Relaxed surfaces of Bi2O3 (P-421c)

Miller indices refer to the conventional cell with roughly a = 7.8 Å, c = 5.7 Å. A slab's termination, or an adsorbate's site, needn't be the most stable one. Unless it was free, the lattice is the bulk crystal's, which may come from another functional.

A (101) slab (24 Bi and 36 O atoms), relaxed in r2SCAN:
60
Lattice="7.8519 0 0 0 9.6651 0 0 0 28.0529" pbc="T T F"
Bi 7.803 0.645 7.398
O 0.137 8.303 7.732
Bi 5.982 4.105 8.375
O 6.091 1.112 8.485
Bi 1.963 3.886 8.545
O 1.371 1.399 8.719
O 1.773 5.995 8.686
O 6.095 6.091 8.866
O 4.005 3.966 8.985
Bi 3.934 7.233 9.401
Bi 0.224 7.256 9.5
O 2.184 8.302 10.22
O 6.577 3.484 10.258
Bi 5.944 0.943 10.596
O 1.749 3.732 10.591
O 7.696 9.5 10.562
O 5.032 8.617 10.665
Bi 1.753 0.657 10.798
O 3.888 6.145 11.216
Bi 3.811 4.119 11.746
Bi 7.77 4.132 11.934
O 0.021 2.051 12.226
Bi 5.831 7.55 12.629
O 5.691 4.498 12.971
Bi 2.062 7.163 12.968
O 1.503 9.399 13.032
O 2.587 4.82 13.336
O 6.173 9.537 13.306
O 3.964 7.828 13.567
Bi 4.06 0.926 13.999
Bi 0.134 1.008 14.054
O 0.038 3.771 14.486
O 2.247 2.062 14.747
O 6.513 6.779 14.717
O 5.429 2.2 15.021
Bi 5.988 4.436 15.084
O 1.765 7.101 15.082
Bi 1.905 4.048 15.424
O 3.947 9.547 15.827
Bi 3.844 7.467 16.119
Bi 7.737 7.479 16.307
O 7.814 5.454 16.837
Bi 5.679 1.277 17.255
O 1.106 2.982 17.388
Bi 2.018 0.991 17.457
O 3.77 2.099 17.49
O 5.675 7.867 17.461
O 6.11 3.297 17.833
O 2.651 8.114 17.795
Bi 4.15 4.343 18.553
Bi 0.008 4.366 18.652
O 0.079 7.633 19.068
O 2.169 5.508 19.187
O 5.297 0.534 19.334
O 5.699 5.604 19.367
Bi 5.889 7.713 19.508
O 2.165 0.822 19.568
Bi 2.056 7.494 19.678
O 4.063 3.296 20.321
Bi 3.877 1.289 20.655

A (110) slab (16 Bi and 24 O atoms), relaxed in r2SCAN with the first 12 atoms held:
40
Lattice="5.6358 0 0 0 11.1042 0 0 0 25.2119" pbc="T T F"
Bi 1.37 1.286 11.02
Bi 4.188 4.266 11.02
Bi 1.448 7.138 11.32
Bi 4.266 9.518 11.32
O 5.372 7.72 12.43
O 2.554 8.936 12.43
O 2.554 2.168 12.782
O 5.372 3.384 12.782
Bi 4.266 1.586 13.892
Bi 1.448 3.966 13.892
Bi 4.188 6.838 14.192
Bi 1.37 9.818 14.192
O 2.005 7.447 7.544
O 4.823 9.21 7.544
Bi 3.981 7.289 8.175
Bi 1.164 9.367 8.175
Bi 4.145 1.189 8.74
Bi 1.327 4.363 8.74
O 0.28 0.286 9.255
O 3.098 5.266 9.255
O 2.243 2.78 9.833
O 5.061 2.772 9.833
O 3.319 8.217 9.979
O 0.501 8.439 9.979
O 3.126 0.243 10.324
O 0.308 5.309 10.324
O 0.308 5.795 14.888
O 3.126 10.861 14.888
O 0.501 2.665 15.232
O 3.319 2.887 15.232
O 2.243 8.325 15.379
O 5.061 8.332 15.379
O 3.098 5.838 15.957
O 0.28 10.819 15.957
Bi 1.327 6.741 16.472
Bi 4.145 9.915 16.472
Bi 1.164 1.737 17.037
Bi 3.981 3.815 17.037
O 4.823 1.895 17.668
O 2.005 3.658 17.668

A (100) slab (16 Bi and 24 O atoms), relaxed in r2SCAN:
40
Lattice="5.6358 0 0 0 7.8519 0 0 0 30.7746" pbc="T T F"
O 0.612 2.783 7.287
Bi 4.344 3.456 7.552
O 3.47 1.712 8.27
Bi 1.543 1.93 9.078
O 5.035 4.117 9.462
O 2.238 3.846 9.681
Bi 1.231 5.673 9.861
O 2.992 6.14 10.977
O 2.542 1.365 11.191
Bi 4.082 4.116 11.334
Bi 4.258 0.202 11.508
O 0.23 5.364 11.687
O 5.344 2.222 11.959
Bi 1.449 1.911 13.115
O 3.386 7.847 13.427
O 0.57 0.028 13.456
Bi 1.508 6.02 13.733
O 5.37 5.637 14.846
O 0.267 2.575 15.09
Bi 4.289 7.677 15.316
Bi 4.165 3.751 15.459
O 2.55 6.501 15.685
O 3.084 1.711 15.929
Bi 1.31 2.094 17.042
O 5.068 3.921 17.348
O 2.248 3.954 17.319
Bi 1.369 5.837 17.66
O 3.11 6.148 18.816
O 2.588 1.438 19.088
Bi 4.196 4.128 19.267
Bi 4.372 0.19 19.441
O 0.276 5.291 19.584
O 5.462 2.214 19.798
Bi 1.587 1.747 20.914
O 0.58 7.772 21.094
O 3.419 0.191 21.313
Bi 1.275 5.856 21.697
O 4.984 5.638 22.504
Bi 4.11 7.382 23.223
O 2.206 6.709 23.488

A (001) slab (16 Bi and 24 O atoms), relaxed in r2SCAN:
40
Lattice="7.8519 0 0 0 7.8519 0 0 0 25.81" pbc="T T F"
Bi 7.83 1.882 7.466
Bi 0.022 5.97 7.466
O 0 3.926 7.782
O 6.173 1.724 8.636
O 1.679 6.128 8.636
O 1.271 1.568 9.005
O 6.581 6.284 9.005
O 3.926 0 9.217
Bi 1.962 3.722 10.07
Bi 5.889 4.13 10.07
Bi 5.716 0.284 10.162
Bi 2.136 7.568 10.162
O 0 3.926 10.834
O 5.271 2.34 11.296
O 2.581 5.512 11.296
O 2.237 2.52 11.8
O 5.615 5.332 11.8
O 3.926 0 12.122
Bi 0.184 2.026 12.776
Bi 7.668 5.826 12.776
Bi 4.11 1.9 13.034
Bi 3.742 5.952 13.034
O 0 3.926 13.688
O 6.163 1.406 14.01
O 1.689 6.445 14.01
O 1.345 1.586 14.514
O 6.507 6.266 14.514
O 3.926 0 14.976
Bi 1.79 3.642 15.648
Bi 6.062 4.21 15.648
Bi 5.888 0.204 15.74
Bi 1.963 7.648 15.74
O 0 3.926 16.593
O 5.197 2.358 16.805
O 2.655 5.494 16.805
O 2.247 2.202 17.174
O 5.605 5.65 17.174
O 3.926 0 18.028
Bi 3.904 2.044 18.344
Bi 3.948 5.808 18.344
